Relaxed point defects in ZnO (P63mc)

Each is one defect in a periodic cell, named by the atoms that it adds and removes. Nearby atoms may have rearranged, and its site needn't be the most stable one. Unless it was free, the lattice is the bulk crystal's, which may come from another functional.

N in place of one O atom (NO35Zn36, charge +1, atomic moments summing to 1.8 μB), loosely relaxed in r2SCAN:
72
Lattice="9.7045 0 0 4.8523 8.4044 0 0 0 10.4244" pbc="T T T"
Zn 9.731 1.835 0.014
O 3.233 1.86 1.973
O 6.474 1.871 1.975
N 9.704 1.881 1.98
O 4.844 4.668 1.972
O 8.086 4.684 1.977
O 11.303 4.664 1.983
O 6.484 7.459 1.969
O 9.717 7.477 1.974
O 12.939 7.492 1.981
Zn 1.612 0.921 2.565
Zn 4.854 0.931 2.609
Zn 8.081 0.954 2.621
Zn 3.23 3.738 2.604
Zn 9.675 3.72 2.622
Zn 6.466 3.752 2.605
Zn 4.857 6.537 2.598
Zn 8.103 6.541 2.617
Zn 11.322 6.535 2.613
O 1.616 0.938 4.54
O 4.857 0.939 4.577
O 8.093 0.941 4.58
O 3.234 3.739 4.577
O 6.475 3.74 4.58
O 9.708 3.76 4.594
O 4.856 6.542 4.574
O 8.093 6.547 4.587
O 11.332 6.547 4.581
Zn 3.237 1.874 5.202
Zn 6.471 1.88 5.216
Zn 9.718 1.887 5.21
Zn 4.855 4.673 5.209
Zn 8.085 4.681 5.223
Zn 11.333 4.681 5.222
Zn 6.471 7.475 5.204
Zn 9.714 7.478 5.216
Zn 12.95 7.473 5.214
O 3.238 1.869 7.174
O 6.475 1.868 7.19
O 9.707 1.868 7.177
O 4.851 4.669 7.186
O 8.09 4.666 7.2
O 11.317 4.668 7.199
O 6.471 7.469 7.174
O 9.709 7.473 7.19
O 12.941 7.474 7.188
Zn 1.622 0.931 7.793
Zn 4.852 0.935 7.815
Zn 8.092 0.936 7.81
Zn 3.234 3.734 7.819
Zn 6.465 3.738 7.823
Zn 9.702 3.728 7.823
Zn 4.854 6.536 7.819
Zn 8.088 6.538 7.813
Zn 11.322 6.537 7.821
O 1.635 0.928 9.767
O 4.865 0.938 9.795
O 8.106 0.94 9.795
O 3.236 3.735 9.799
O 6.479 3.739 9.8
O 9.711 3.704 9.81
O 4.858 6.543 9.797
O 8.102 6.535 9.79
O 11.329 6.534 9.801
Zn 3.244 1.867 10.41
Zn 6.478 1.874 10.412
Zn 4.857 4.672 10.415
Zn 8.098 4.674 10.423
Zn 11.323 4.669 10.423
Zn 6.484 7.466 10.412
Zn 9.711 7.475 10.418
Zn 12.943 7.47 10.419

N in place of one O atom (NO35Zn36, atomic moments summing to 0.9 μB), relaxed in r2SCAN:
72
Lattice="9.7045 0 0 4.8523 8.4044 0 0 0 10.4244" pbc="T T T"
Zn 9.736 1.883 0.033
O 3.211 1.847 1.982
O 6.494 1.862 1.98
N 9.71 1.872 1.973
O 4.833 4.653 1.977
O 8.068 4.699 1.967
O 11.297 4.666 1.98
O 6.484 7.437 1.968
O 9.718 7.483 1.976
O 12.943 7.481 1.98
Zn 1.574 0.894 2.591
Zn 4.853 0.94 2.607
Zn 8.108 0.933 2.648
Zn 3.211 3.724 2.604
Zn 6.468 3.743 2.599
Zn 9.656 3.714 2.582
Zn 4.855 6.525 2.599
Zn 8.105 6.546 2.617
Zn 11.322 6.534 2.61
O 1.632 0.928 4.577
O 4.862 0.941 4.578
O 8.086 0.933 4.611
O 3.236 3.737 4.578
O 6.472 3.738 4.577
O 9.707 3.754 4.576
O 4.854 6.536 4.577
O 8.1 6.546 4.589
O 11.33 6.545 4.582
Zn 3.241 1.871 5.206
Zn 6.472 1.878 5.223
Zn 9.723 1.883 5.193
Zn 4.854 4.67 5.211
Zn 8.09 4.676 5.206
Zn 11.327 4.675 5.206
Zn 6.474 7.468 5.208
Zn 9.717 7.48 5.219
Zn 12.949 7.467 5.225
O 3.243 1.871 7.181
O 6.47 1.871 7.198
O 9.708 1.87 7.167
O 4.85 4.668 7.189
O 8.08 4.673 7.181
O 11.329 4.676 7.182
O 6.468 7.463 7.181
O 9.71 7.475 7.195
O 12.942 7.47 7.199
Zn 1.617 0.933 7.789
Zn 4.851 0.937 7.827
Zn 8.097 0.94 7.807
Zn 3.23 3.733 7.823
Zn 6.468 3.739 7.825
Zn 9.704 3.736 7.789
Zn 4.854 6.533 7.826
Zn 8.088 6.536 7.814
Zn 11.323 6.535 7.827
O 1.634 0.933 9.757
O 4.867 0.946 9.806
O 8.115 0.951 9.786
O 3.236 3.737 9.802
O 6.478 3.744 9.802
O 9.712 3.749 9.756
O 4.861 6.539 9.802
O 8.101 6.547 9.788
O 11.336 6.546 9.805
Zn 3.234 1.865 10.418
Zn 6.493 1.875 10.417
Zn 4.855 4.671 10.422
Zn 8.105 4.679 10.412
Zn 11.317 4.672 10.419
Zn 6.484 7.48 10.413
Zn 9.714 7.477 10.421
Zn 12.953 7.487 10.419

N in place of one O atom (NO69Zn70, charge -1), relaxed in r2SCAN:
140
Lattice="9.7045 5.6029 -5.2122 3.2348 11.2058 5.2122 11.322 -2.8015 5.2122" pbc="T T T"
O 8.053 4.647 -3.238
O 11.351 4.651 -3.232
N 9.701 7.467 -3.229
Zn 6.455 3.732 -2.601
Zn 9.703 3.773 -2.627
Zn 8.136 6.561 -2.618
Zn 11.27 6.57 -2.617
O 1.622 0.934 -0.68
O 6.457 3.726 -0.622
O 9.705 3.739 -0.641
O 12.952 3.725 -0.632
O 16.187 3.733 -0.642
O 8.057 6.519 -0.6
O 11.348 6.52 -0.601
O 14.578 6.527 -0.631
O 12.934 9.336 -0.638
O 9.701 9.368 -0.603
O 11.323 12.164 -0.631
Zn 9.702 7.469 -0.066
Zn 3.213 1.855 0.007
Zn 6.466 1.859 -0.002
Zn 9.707 1.874 -0.029
Zn 12.944 1.861 -0.009
Zn 4.841 4.663 0.003
Zn 8.084 4.661 -0.003
Zn 11.33 4.661 -0.004
Zn 14.571 4.658 -0.006
Zn 17.823 4.653 0.004
Zn 6.461 7.472 -0.003
Zn 12.953 7.463 -0.015
Zn 16.2 7.458 -0.012
Zn 8.083 10.282 -0.004
Zn 11.32 10.288 -0.017
Zn 14.551 10.269 -0.028
Zn 12.941 13.102 -0.012
O 9.704 1.868 1.945
O 9.703 7.471 1.946
O 4.865 -0.949 1.966
O 3.269 1.853 1.979
O 6.484 1.857 1.975
O 12.939 1.866 1.961
O 16.156 1.859 1.975
O 1.621 4.708 1.978
O 4.844 4.665 1.981
O 8.082 4.66 1.98
O 11.316 4.659 1.978
O 14.546 4.66 1.971
O 17.758 4.651 1.974
O 6.457 7.471 1.98
O 12.95 7.469 1.97
O 16.187 7.46 1.967
O 19.409 7.505 1.979
O 8.074 10.272 1.977
O 11.324 10.283 1.969
O 14.557 10.274 1.956
O 17.787 10.281 1.955
O 9.688 13.069 1.971
O 12.934 13.09 1.967
O 16.179 13.066 1.956
Zn 4.862 0.918 2.6
Zn 8.104 0.925 2.596
Zn 11.318 0.927 2.578
Zn 14.543 0.927 2.611
Zn 3.207 3.719 2.586
Zn 6.461 3.726 2.593
Zn 9.699 3.724 2.602
Zn 12.933 3.728 2.605
Zn 16.166 3.726 2.611
Zn 4.837 6.534 2.593
Zn 8.089 6.54 2.575
Zn 11.318 6.539 2.574
Zn 14.568 6.527 2.589
Zn 17.825 6.516 2.585
Zn 21.031 6.474 2.592
Zn 6.456 9.339 2.602
Zn 9.703 9.334 2.574
Zn 12.937 9.339 2.582
Zn 16.178 9.331 2.573
Zn 19.404 9.352 2.601
Zn 8.074 12.138 2.605
Zn 14.552 12.148 2.573
Zn 17.792 12.14 2.59
Zn 11.317 12.154 2.588
Zn 16.184 14.931 2.602
O 9.705 -1.867 4.522
O 11.324 0.939 4.53
O 8.107 0.922 4.572
O 14.547 0.928 4.585
O 6.47 3.728 4.575
O 9.703 3.725 4.576
O 12.935 3.734 4.58
O 16.16 3.73 4.59
O 4.846 6.541 4.575
O 8.087 6.537 4.56
O 11.319 6.535 4.559
O 14.559 6.535 4.566
O 17.794 6.536 4.572
O 6.459 9.342 4.576
O 9.701 9.336 4.559
O 12.936 9.337 4.558
O 16.179 9.341 4.553
O 3.234 9.361 4.573
O 19.406 9.354 4.58
O 8.083 12.136 4.58
O 11.32 12.142 4.566
O 14.56 12.144 4.554
O 17.797 12.144 4.566
O 21.029 12.153 4.571
Zn 9.73 1.847 5.224
Zn 12.918 1.855 5.219
Zn 8.09 4.668 5.189
Zn 11.315 4.668 5.201
Zn 14.549 4.671 5.21
Zn 6.47 7.473 5.189
Zn 9.703 7.47 5.193
Zn 12.94 7.468 5.185
Zn 16.18 7.471 5.184
Zn 4.847 10.305 5.224
Zn 8.082 10.266 5.2
Zn 11.32 10.274 5.186
Zn 14.557 10.274 5.168
Zn 17.788 10.28 5.203
Zn 21.023 10.29 5.206
Zn 19.413 13.078 5.211
Zn 22.645 13.109 5.215
Zn 11.325 -0.931 5.283
O 14.558 10.275 7.137
O 11.314 4.69 7.179
O 14.553 4.689 7.187
O 9.703 7.471 7.17
O 12.938 7.472 7.158
O 16.172 7.472 7.159
O 11.322 10.272 7.158
O 17.788 10.275 7.173
Zn 12.929 3.753 7.812
Zn 11.324 6.553 7.808
Zn 14.556 6.557 7.809
Zn 9.718 9.335 7.808
Zn 12.948 9.344 7.782
Zn 16.164 9.34 7.792

Cu in place of one Zn atom (CuO36Zn35, charge -1), relaxed in r2SCAN:
72
Lattice="9.7045 0 0 4.8523 8.4044 0 0 0 10.4244" pbc="T T T"
Zn 4.854 4.674 0.001
Cu 9.857 1.884 0.065
O 3.236 1.865 1.979
O 6.455 1.868 1.976
O 4.848 4.667 1.981
O 8.08 4.668 1.975
O 11.321 4.669 1.979
O 6.468 7.461 1.978
O 9.703 7.469 1.974
O 12.932 7.457 1.978
O 9.687 1.852 2.083
Zn 1.61 0.93 2.592
Zn 4.847 0.929 2.603
Zn 8.069 0.923 2.595
Zn 3.227 3.73 2.601
Zn 6.468 3.729 2.602
Zn 9.7 3.723 2.583
Zn 4.845 6.537 2.603
Zn 8.087 6.532 2.593
Zn 11.315 6.531 2.602
O 1.636 0.93 4.582
O 4.859 0.933 4.58
O 8.077 0.927 4.584
O 3.242 3.74 4.579
O 6.473 3.738 4.58
O 9.711 3.75 4.576
O 4.854 6.537 4.581
O 8.096 6.54 4.572
O 11.325 6.539 4.581
Zn 3.244 1.871 5.207
Zn 6.476 1.87 5.214
Zn 9.708 1.87 5.171
Zn 4.859 4.672 5.213
Zn 8.095 4.674 5.206
Zn 11.326 4.672 5.211
Zn 6.478 7.471 5.205
Zn 9.71 7.473 5.218
Zn 12.942 7.474 5.218
O 9.709 1.868 7.144
O 3.247 1.872 7.176
O 6.47 1.871 7.184
O 4.852 4.672 7.187
O 8.08 4.673 7.175
O 11.327 4.673 7.181
O 6.472 7.459 7.173
O 9.707 7.47 7.193
O 12.94 7.472 7.188
Zn 1.609 0.936 7.802
Zn 4.855 0.936 7.834
Zn 8.104 0.948 7.842
Zn 3.232 3.733 7.821
Zn 6.471 3.734 7.823
Zn 9.699 3.721 7.818
Zn 4.852 6.542 7.824
Zn 8.085 6.533 7.834
Zn 11.326 6.534 7.838
O 1.708 0.883 9.739
O 4.869 0.943 9.803
O 8.078 0.939 9.782
O 3.246 3.739 9.794
O 6.463 3.747 9.795
O 9.706 3.797 9.755
O 4.855 6.533 9.796
O 8.096 6.535 9.803
O 11.343 6.54 9.808
Zn 3.236 1.868 10.419
Zn 6.509 1.873 10.414
Zn 8.102 4.653 10.414
Zn 11.315 4.653 10.417
Zn 6.471 7.477 10.42
Zn 9.718 7.474 10.413
Zn 12.961 7.517 10.418

Cu in place of one Zn atom (CuO36Zn35, charge +1, atomic moments summing to 1.9 μB), relaxed in r2SCAN:
72
Lattice="9.7045 0 0 4.8523 8.4044 0 0 0 10.4244" pbc="T T T"
Zn 8.07 4.68 0.015
Zn 11.337 4.68 0.009
Zn 9.709 7.471 0.002
Zn 12.956 7.467 -0.001
O 9.696 1.901 1.909
O 3.229 1.866 1.963
O 6.476 1.872 1.966
O 4.849 4.666 1.97
O 8.081 4.681 1.982
O 11.326 4.679 1.974
O 6.464 7.478 1.965
O 9.709 7.475 1.974
O 12.948 7.486 1.968
Zn 1.615 0.935 2.588
Zn 4.854 0.938 2.606
Zn 8.08 0.941 2.608
Zn 3.234 3.734 2.612
Zn 6.464 3.738 2.615
Zn 9.702 3.769 2.611
Zn 4.851 6.53 2.608
Zn 11.327 6.549 2.616
Zn 8.087 6.552 2.614
O 1.613 0.941 4.555
O 4.859 0.941 4.582
O 8.102 0.942 4.573
O 3.234 3.735 4.586
O 6.48 3.736 4.589
O 9.712 3.738 4.575
O 4.859 6.539 4.581
O 8.094 6.541 4.587
O 11.335 6.54 4.59
Zn 3.238 1.868 5.205
Zn 6.478 1.87 5.214
Zn 9.714 1.878 5.215
Zn 4.858 4.669 5.205
Zn 8.095 4.675 5.216
Zn 11.328 4.674 5.219
Zn 6.476 7.475 5.204
Zn 9.714 7.477 5.208
Zn 12.952 7.477 5.21
O 3.236 1.858 7.188
O 6.489 1.855 7.2
O 9.717 1.867 7.195
O 4.852 4.659 7.185
O 8.096 4.658 7.2
O 11.314 4.662 7.206
O 6.472 7.461 7.182
O 9.709 7.468 7.188
O 12.946 7.475 7.196
Zn 1.629 0.917 7.797
Zn 4.858 0.929 7.808
Zn 8.106 0.931 7.814
Zn 3.237 3.729 7.811
Zn 6.467 3.732 7.812
Zn 9.704 3.729 7.826
Zn 4.857 6.524 7.808
Zn 8.092 6.532 7.808
Zn 11.324 6.537 7.81
O 1.614 0.904 9.786
O 4.871 0.937 9.792
O 8.156 0.965 9.819
O 3.222 3.72 9.792
O 6.476 3.732 9.791
O 9.694 3.714 9.833
O 4.852 6.525 9.789
O 8.102 6.531 9.789
O 11.336 6.542 9.795
Zn 3.244 1.858 10.419
Zn 6.482 1.877 10.422
Cu 9.755 1.879 10.412
Zn 4.848 4.654 10.42
Zn 6.475 7.435 10.418

Cu in place of one Zn atom (CuO36Zn35, atomic moments summing to 1 μB), loosely relaxed in r2SCAN:
72
Lattice="9.7045 0 0 4.8523 8.4044 0 0 0 10.4244" pbc="T T T"
Cu 9.706 1.871 0.028
Zn 8.082 4.673 0.006
Zn 11.334 4.672 0.004
O 9.73 1.9 1.941
O 3.24 1.868 1.976
O 6.478 1.87 1.965
O 4.85 4.666 1.975
O 8.082 4.675 1.983
O 11.33 4.679 1.98
O 6.466 7.47 1.977
O 9.706 7.47 1.975
O 12.947 7.48 1.967
Zn 1.627 0.933 2.594
Zn 4.86 0.934 2.598
Zn 8.1 0.945 2.58
Zn 3.233 3.732 2.607
Zn 6.465 3.733 2.605
Zn 9.708 3.761 2.603
Zn 4.848 6.531 2.602
Zn 8.088 6.542 2.608
Zn 11.327 6.547 2.605
O 1.622 0.937 4.571
O 4.86 0.938 4.576
O 8.108 0.945 4.558
O 3.236 3.736 4.584
O 6.478 3.738 4.581
O 9.711 3.74 4.578
O 4.86 6.539 4.579
O 8.094 6.54 4.584
O 11.331 6.541 4.581
Zn 3.243 1.868 5.21
Zn 6.482 1.869 5.202
Zn 9.72 1.879 5.217
Zn 4.857 4.67 5.207
Zn 8.095 4.673 5.216
Zn 11.327 4.674 5.217
Zn 6.477 7.474 5.211
Zn 9.713 7.475 5.209
Zn 12.949 7.48 5.201
O 3.236 1.862 7.187
O 6.476 1.864 7.177
O 9.711 1.867 7.194
O 4.854 4.663 7.184
O 8.098 4.663 7.194
O 11.316 4.663 7.196
O 6.474 7.466 7.186
O 9.709 7.468 7.185
O 12.945 7.461 7.175
Zn 1.621 0.926 7.831
Zn 4.858 0.931 7.82
Zn 8.089 0.922 7.808
Zn 3.235 3.73 7.82
Zn 6.472 3.73 7.816
Zn 4.856 6.53 7.817
Zn 8.091 6.534 7.822
Zn 11.325 6.535 7.819
Zn 9.705 3.725 7.853
O 1.64 0.912 9.806
O 4.862 0.937 9.793
O 8.078 0.919 9.774
O 3.238 3.732 9.794
O 6.472 3.74 9.79
O 9.705 3.748 9.834
O 4.858 6.528 9.792
O 8.098 6.535 9.796
O 11.327 6.535 9.794
Zn 3.242 1.864 10.422
Zn 6.484 1.871 10.407
Zn 4.854 4.664 10.421
Zn 6.475 7.459 10.423
Zn 9.713 7.476 10.419
Zn 12.948 7.471 10.41

Na in place of one Zn atom (NaO70Zn69, charge -1), relaxed in r2SCAN:
140
Lattice="9.7045 5.6029 -5.2122 3.2348 11.2058 5.2122 11.322 -2.8015 5.2122" pbc="T T T"
O 8.079 4.659 -3.225
O 11.326 4.662 -3.227
O 9.703 7.471 -3.029
Zn 6.466 3.732 -2.6
Zn 9.704 3.744 -2.61
Zn 8.085 6.535 -2.593
Zn 11.321 6.537 -2.595
O 1.788 0.84 -0.69
O 19.24 3.637 -0.692
O 6.473 3.735 -0.619
O 9.704 3.737 -0.629
O 12.928 3.732 -0.631
O 16.133 3.733 -0.627
O 8.07 6.526 -0.596
O 11.34 6.525 -0.596
O 14.558 6.535 -0.622
O 12.937 9.336 -0.624
O 9.703 9.359 -0.596
O 11.322 12.141 -0.622
Zn 3.253 1.857 0.002
Zn 6.493 1.87 0.014
Zn 9.712 1.869 -0.004
Zn 12.946 1.867 -0.002
Zn 4.856 4.67 0.009
Zn 8.091 4.666 0.012
Zn 11.319 4.664 0.011
Zn 14.538 4.666 0.007
Zn 17.776 4.656 0
Zn 6.47 7.474 0.012
Zn 9.704 7.47 -0.038
Zn 12.943 7.47 0.005
Zn 16.178 7.468 0
Zn 8.082 10.272 0.012
Zn 11.323 10.275 0.006
Zn 14.553 10.269 -0.003
Zn 12.939 13.077 -0.001
O 4.852 -0.934 1.976
O 3.246 1.867 1.989
O 6.476 1.868 1.992
O 9.693 1.872 1.961
O 12.955 1.873 1.963
O 16.174 1.867 1.983
O 1.623 4.679 1.989
O 4.853 4.67 1.989
O 8.087 4.666 1.99
O 11.321 4.659 1.99
O 14.552 4.669 1.984
O 17.78 4.667 1.986
O 6.467 7.473 1.99
O 9.704 7.47 1.962
O 12.941 7.472 1.986
O 16.176 7.472 1.98
O 19.405 7.478 1.985
O 8.078 10.276 1.99
O 11.323 10.274 1.986
O 14.556 10.272 1.976
O 17.788 10.276 1.982
O 9.701 13.069 1.984
O 12.941 13.074 1.979
O 16.176 13.069 1.982
Zn 4.855 0.931 2.61
Zn 8.097 0.927 2.616
Zn 11.324 0.943 2.61
Zn 14.554 0.932 2.617
Zn 3.228 3.731 2.604
Zn 6.47 3.733 2.612
Zn 9.705 3.724 2.62
Zn 12.939 3.726 2.623
Zn 16.171 3.733 2.612
Zn 4.851 6.538 2.612
Zn 8.091 6.539 2.6
Zn 11.316 6.533 2.598
Zn 14.561 6.535 2.605
Zn 17.8 6.531 2.602
Zn 21.028 6.538 2.617
Zn 6.46 9.344 2.62
Zn 9.698 9.335 2.597
Zn 12.94 9.339 2.608
Zn 16.174 9.338 2.606
Zn 19.41 9.339 2.605
Zn 8.078 12.144 2.623
Zn 11.321 12.144 2.605
Zn 14.557 12.141 2.606
Zn 17.8 12.145 2.608
Zn 16.176 14.942 2.605
O 11.327 1.13 4.522
O 8.085 0.935 4.593
O 14.567 0.939 4.595
O 6.466 3.736 4.59
O 16.177 3.737 4.593
O 9.689 3.768 4.59
O 12.964 3.775 4.593
O 4.851 6.533 4.59
O 8.091 6.539 4.58
O 11.32 6.538 4.575
O 14.565 6.547 4.578
O 17.793 6.534 4.583
O 3.234 9.334 4.592
O 6.489 9.308 4.59
O 9.704 9.335 4.575
O 12.942 9.339 4.583
O 16.175 9.344 4.582
O 19.401 9.33 4.582
O 8.133 12.139 4.593
O 11.335 12.141 4.578
O 14.562 12.137 4.581
O 17.796 12.142 4.579
O 21.004 12.105 4.585
Na 11.323 -0.932 5.205
Zn 9.71 1.883 5.212
Zn 12.942 1.889 5.213
Zn 8.08 4.677 5.215
Zn 11.324 4.665 5.207
Zn 14.573 4.688 5.225
Zn 6.473 7.46 5.215
Zn 9.707 7.472 5.209
Zn 12.94 7.466 5.201
Zn 16.181 7.476 5.208
Zn 4.867 10.269 5.212
Zn 8.084 10.274 5.207
Zn 11.318 10.274 5.201
Zn 14.558 10.272 5.223
Zn 17.795 10.278 5.21
Zn 21.015 10.257 5.219
Zn 19.416 13.077 5.213
Zn 22.625 13.066 5.212
O 11.321 4.67 7.189
O 14.56 4.674 7.203
O 9.71 7.474 7.188
O 12.939 7.454 7.169
O 16.172 7.459 7.173
O 11.308 10.28 7.168
O 14.554 10.272 7.194
O 17.803 10.282 7.175
Zn 12.939 3.74 7.821
Zn 11.327 6.538 7.827
Zn 14.556 6.548 7.828
Zn 9.709 9.343 7.827
Zn 12.927 9.331 7.82
Zn 16.181 9.336 7.823

Ag in place of one Zn atom (AgO70Zn69, charge -1), relaxed in r2SCAN:
140
Lattice="9.7045 5.6029 -5.2122 3.2348 11.2058 5.2122 11.322 -2.8015 5.2122" pbc="T T T"
O 8.078 4.658 -3.242
O 11.332 4.66 -3.237
O 9.699 7.468 -2.804
Zn 6.467 3.725 -2.612
Zn 9.706 3.748 -2.618
Zn 8.046 6.512 -2.571
Zn 11.357 6.517 -2.578
O 6.474 3.731 -0.632
O 9.707 3.742 -0.639
O 12.929 3.728 -0.645
O 16.127 3.735 -0.639
O 8.049 6.514 -0.572
O 11.363 6.516 -0.576
O 14.561 6.539 -0.638
O 12.936 9.336 -0.637
O 9.706 9.384 -0.576
O 11.327 12.14 -0.639
Zn 9.706 7.471 -0.085
Zn 3.259 1.869 -0.007
Zn 6.498 1.867 -0.001
Zn 9.721 1.872 -0.025
Zn 12.957 1.863 -0.019
Zn 4.864 4.674 -0.006
Zn 8.089 4.655 0.017
Zn 11.326 4.657 0.016
Zn 14.534 4.673 -0.008
Zn 17.774 4.665 -0.016
Zn 6.459 7.478 0.017
Zn 12.957 7.476 0.011
Zn 16.178 7.468 -0.017
Zn 8.078 10.281 0.016
Zn 11.336 10.283 0.01
Zn 14.549 10.267 -0.018
Zn 12.94 13.076 -0.018
O 9.695 1.873 1.938
O 12.962 1.873 1.944
O 9.705 7.471 1.934
O 4.855 -0.941 1.965
O 3.25 1.864 1.978
O 6.478 1.868 1.978
O 16.181 1.871 1.972
O 1.622 4.684 1.977
O 4.852 4.669 1.974
O 8.087 4.662 1.992
O 11.318 4.655 1.991
O 14.548 4.669 1.969
O 17.778 4.666 1.97
O 6.462 7.475 1.991
O 12.946 7.472 1.987
O 16.18 7.467 1.964
O 19.406 7.484 1.976
O 8.073 10.276 1.991
O 11.325 10.276 1.986
O 14.553 10.27 1.962
O 17.783 10.28 1.965
O 9.699 13.065 1.969
O 12.938 13.079 1.964
O 16.177 13.062 1.965
Zn 4.863 0.923 2.593
Zn 8.102 0.927 2.593
Zn 11.327 0.934 2.572
Zn 14.561 0.936 2.602
Zn 3.227 3.73 2.591
Zn 6.468 3.733 2.601
Zn 9.703 3.717 2.618
Zn 12.938 3.722 2.617
Zn 16.165 3.737 2.6
Zn 4.848 6.536 2.601
Zn 8.097 6.543 2.58
Zn 11.309 6.536 2.581
Zn 14.563 6.531 2.596
Zn 17.804 6.53 2.594
Zn 21.027 6.577 2.634
Zn 6.453 9.346 2.618
Zn 9.698 9.326 2.582
Zn 12.939 9.338 2.602
Zn 16.175 9.335 2.582
Zn 19.401 9.351 2.593
Zn 8.075 12.144 2.617
Zn 11.319 12.148 2.596
Zn 14.555 12.141 2.583
Zn 17.802 12.145 2.59
Zn 16.181 14.929 2.592
O 9.499 -1.988 4.479
O 11.326 1.198 4.47
O 5.081 12.012 4.471
O 8.082 0.937 4.57
O 14.574 0.943 4.579
O 6.462 3.736 4.579
O 16.174 3.74 4.58
O 9.682 3.769 4.586
O 12.964 3.78 4.587
O 4.85 6.529 4.579
O 8.091 6.54 4.563
O 11.319 6.539 4.561
O 17.798 6.534 4.573
O 14.57 6.552 4.565
O 3.235 9.331 4.57
O 6.487 9.302 4.586
O 9.705 9.334 4.561
O 12.941 9.339 4.573
O 16.183 9.348 4.558
O 19.398 9.333 4.568
O 8.138 12.138 4.587
O 11.342 12.143 4.565
O 14.57 12.142 4.558
O 17.804 12.146 4.558
O 21.003 12.097 4.573
Zn 9.696 1.877 5.206
Zn 12.954 1.886 5.205
Zn 8.075 4.682 5.2
Zn 11.318 4.667 5.196
Zn 14.572 4.694 5.211
Zn 6.475 7.454 5.2
Zn 9.706 7.471 5.196
Zn 12.94 7.464 5.186
Zn 16.187 7.482 5.188
Zn 21.019 10.248 5.205
Zn 4.857 10.26 5.205
Zn 8.084 10.269 5.196
Zn 11.318 10.275 5.187
Zn 14.561 10.274 5.182
Zn 17.797 10.288 5.194
Zn 19.422 13.079 5.202
Zn 22.632 13.059 5.196
Ag 11.348 -0.918 5.357
O 11.316 4.675 7.178
O 14.561 4.676 7.189
O 9.71 7.474 7.173
O 12.94 7.457 7.151
O 16.173 7.46 7.151
O 11.311 10.28 7.151
O 14.559 10.274 7.153
O 17.808 10.288 7.157
Zn 12.935 3.75 7.805
Zn 11.329 6.545 7.813
Zn 14.557 6.553 7.805
Zn 9.715 9.34 7.813
Zn 12.943 9.34 7.788
Zn 16.176 9.343 7.785
